Relaxed crystal structures

Cr2AlC (P63/mmc), no spin, relaxed in r2SCAN:
{"group": "P6_3/mmc", "cell": {"a": 2.822, "c": 12.632}, "sites": [["Cr", "4f", "1/3", "2/3", 0.5846], ["Al", "2c", "1/3", "2/3", 0.25], ["C", "2a", 0, 0, 0]]}

Cr36Al18C18O (P-6m2), no spin, relaxed in r2SCAN:
{"group": "P-6m2", "cell": {"a": 8.496, "c": 12.643}, "sites": [["O", "1a", 0, 0, 0], ["Al", "3j", 0.1242, 0.8758, 0], ["Al", "3j", 0.4467, 0.5533, 0], ["Al", "3j", 0.7783, 0.2217, 0], ["Al", "1b", 0, 0, 0.5], ["Al", "1d", "1/3", "2/3", 0.5], ["Al", "1f", "2/3", "1/3", 0.5], ["Al", "6m", 0.333, 0, 0.5], ["Cr", "2g", 0, 0, 0.1674], ["Cr", "2h", "1/3", "2/3", 0.165], ["Cr", "2i", "2/3", "1/3", 0.1663], ["Cr", "12o", 0.3342, 0.0005, 0.1668], ["Cr", "6n", 0.1111, 0.8889, 0.3345], ["Cr", "6n", 0.4441, 0.5559, 0.3349], ["Cr", "6n", 0.7777, 0.2223, 0.3347], ["C", "6n", 0.2224, 0.7776, 0.2505], ["C", "6n", 0.5557, 0.4443, 0.251], ["C", "6n", 0.8889, 0.1111, 0.2503]]}

Mo2AlC (P63/mmc), relaxed in PBEsol:
{"group": "P6_3/mmc", "cell": {"a": 2.994, "c": 13.417}, "sites": [["Mo", "4f", "1/3", "2/3", 0.5891], ["Al", "2c", "1/3", "2/3", 0.25], ["C", "2a", 0, 0, 0]]}
